Relaxed structures from a DFT study of Mn substituting for Al at the Σ5 (210)[001] symmetric tilt grain boundary in L12 Al3Sc

They can include metastable forms and reference structures, such as a clean host or a free molecule. Learned potentials proposed many of the starting structures, and made any amorphous part.

A bicrystal and its third vector (Al125MnSc42, net moment 2.7 μB), relaxed in r2SCAN:
168
Lattice="12.2598 0 0 0 9.1379 0.0015 0 0.0045 26.3187" pbc="T T T"
Al 2.043 1.535 0.211
Al 6.129 1.535 0.209
Al 10.216 1.535 0.209
Sc 0.001 8.474 0.866
Sc 4.084 8.474 0.866
Sc 8.172 8.472 0.864
Al 2.043 4.01 1.259
Al 6.129 4.006 1.261
Al 10.216 4.006 1.261
Al 0.001 2.269 1.923
Al 4.084 2.269 1.923
Al 8.172 2.269 1.924
Al 2.042 6.923 2.252
Al 6.129 6.927 2.252
Al 10.216 6.927 2.252
Al 2.042 0.461 2.858
Al 6.129 0.461 2.858
Al 10.216 0.461 2.858
Sc 0 5.026 2.961
Sc 4.085 5.026 2.961
Sc 8.172 5.028 2.963
Al 0.001 7.795 3.825
Al 4.084 7.795 3.825
Al 8.172 7.798 3.823
Al 2.043 3.203 3.879
Al 6.129 3.203 3.878
Al 10.216 3.204 3.878
Sc 0 1.389 4.741
Sc 4.085 1.389 4.741
Sc 8.172 1.39 4.74
Al 2.042 5.927 4.808
Al 6.128 5.93 4.805
Al 10.217 5.93 4.805
Al 2.042 8.69 5.641
Al 6.127 8.691 5.641
Al 10.218 8.691 5.641
Al -0.001 4.118 5.694
Al 4.085 4.118 5.694
Al 8.172 4.121 5.696
Al 2.042 2.291 6.595
Al 6.127 2.294 6.593
Al 10.218 2.294 6.593
Sc 0.002 6.86 6.594
Sc 4.083 6.86 6.594
Sc 8.172 6.867 6.587
Al 0.007 0.466 7.503
Al 4.078 0.466 7.503
Al 8.172 0.469 7.493
Al 6.129 5.036 7.543
Al 10.215 5.036 7.543
Al 2.042 5.032 7.555
Sc 0.005 3.197 8.439
Sc 4.08 3.197 8.439
Sc 8.172 3.197 8.446
Al 2.042 7.807 8.385
Al 6.124 7.806 8.38
Al 10.221 7.806 8.38
Al 2.042 1.392 9.326
Al 6.115 1.39 9.308
Al 10.23 1.39 9.308
Al 8.172 5.934 9.345
Al 0.001 5.922 9.359
Al 4.084 5.922 9.359
Sc 8.172 8.709 10.231
Al 6.121 4.127 10.316
Al 10.224 4.127 10.316
Sc 0.022 8.7 10.259
Sc 4.062 8.7 10.259
Al 2.042 4.084 10.436
Al 2.043 6.767 10.897
Al 6.134 6.803 10.908
Al 10.211 6.803 10.908
Al 8.172 2.336 11.261
Al 0.037 2.37 11.311
Al 4.048 2.37 11.311
Al 6.12 0.621 11.91
Al 10.225 0.621 11.91
Al 2.042 0.765 11.999
Sc 4.107 5.308 12.301
Sc 8.172 5.257 12.289
Sc 12.238 5.308 12.301
Mn 2.043 3.139 12.96
Al 6.108 3.081 12.98
Al 10.238 3.081 12.98
Al 2.042 7.677 13.309
Al 6.145 7.649 13.353
Al 10.2 7.649 13.353
Sc 4.12 0.671 14.046
Sc 8.172 0.704 14.028
Sc 12.225 0.671 14.046
Al 2.042 5.178 14.351
Al 6.143 5.198 14.41
Al 10.202 5.198 14.41
Al 0.009 6.906 15.05
Al 4.076 6.906 15.05
Al 8.172 6.909 15.079
Al 2.042 2.242 15.288
Al 6.134 2.223 15.422
Al 10.211 2.223 15.422
Sc 0.005 4.13 16.046
Sc 4.08 4.13 16.046
Al 2.042 8.72 15.994
Al 6.13 8.698 16.011
Al 10.215 8.698 16.011
Sc 8.172 4.136 16.101
Al 0.021 1.376 16.956
Al 4.064 1.376 16.956
Al 8.172 1.366 16.979
Al 2.042 5.963 16.977
Al 6.125 5.96 17.017
Al 10.219 5.96 17.017
Al 2.042 3.221 17.895
Al 6.124 3.238 17.942
Al 10.221 3.238 17.942
Sc 0.004 7.777 17.872
Sc 4.081 7.777 17.872
Sc 8.172 7.776 17.887
Al 2.042 0.474 18.779
Al 6.123 0.479 18.776
Al 10.222 0.479 18.776
Al 0.011 5.042 18.81
Al 4.074 5.042 18.811
Al 8.172 5.044 18.831
Sc 0.004 2.306 19.726
Sc 4.081 2.306 19.726
Sc 8.172 2.306 19.734
Al 2.042 6.87 19.722
Al 6.125 6.871 19.727
Al 10.22 6.871 19.727
Al 0.001 8.699 20.623
Al 4.084 8.699 20.623
Al 8.172 8.7 20.627
Al 2.042 4.13 20.671
Al 6.126 4.131 20.68
Al 10.218 4.131 20.68
Al 2.042 1.373 21.514
Al 6.127 1.372 21.515
Al 10.218 1.372 21.515
Sc 0.003 5.967 21.574
Sc 4.082 5.967 21.574
Sc 8.172 5.968 21.578
Al 2.042 7.782 22.439
Al 6.128 7.782 22.44
Al 10.217 7.782 22.44
Al 0 3.238 22.494
Al 4.085 3.238 22.494
Al 8.172 3.239 22.497
Sc 0 0.47 23.357
Sc 4.085 0.469 23.357
Sc 8.172 0.468 23.357
Al 2.042 5.041 23.459
Al 6.128 5.041 23.461
Al 10.217 5.041 23.461
Al 2.043 2.369 24.068
Al 6.128 2.37 24.067
Al 10.216 2.37 24.067
Al 0 6.847 24.394
Al 4.085 6.847 24.394
Al 8.172 6.847 24.396
Al 2.042 8.586 25.058
Al 6.128 8.585 25.057
Al 10.217 8.585 25.057
Sc 0 3.918 25.452
Sc 4.085 3.918 25.452
Sc 8.172 3.919 25.453
Al 2.042 6.113 26.107
Al 6.128 6.112 26.11
Al 10.216 6.112 26.11
